Relaxed crystal structures

CoMn2F6 (P2/m), relaxed in r2SCAN+U:
{"group": "P2/m", "cell": {"a": 5.353, "b": 9.603, "c": 4.379, "beta": 89.88}, "sites": [["Co", "2i", 0, 0.1681, 0], ["Mn", "1f", 0, 0.5, 0.5], ["Mn", "1g", 0.5, 0, 0.5], ["Mn", "2l", 0.5, 0.3252, 0.5], ["F", "4o", 0.3218, 0.1641, 0.2596], ["F", "2n", 0.3375, 0.5, 0.2763], ["F", "2m", -0.1663, 0, 0.2199], ["F", "4o", -0.1615, 0.3283, 0.2475]]}
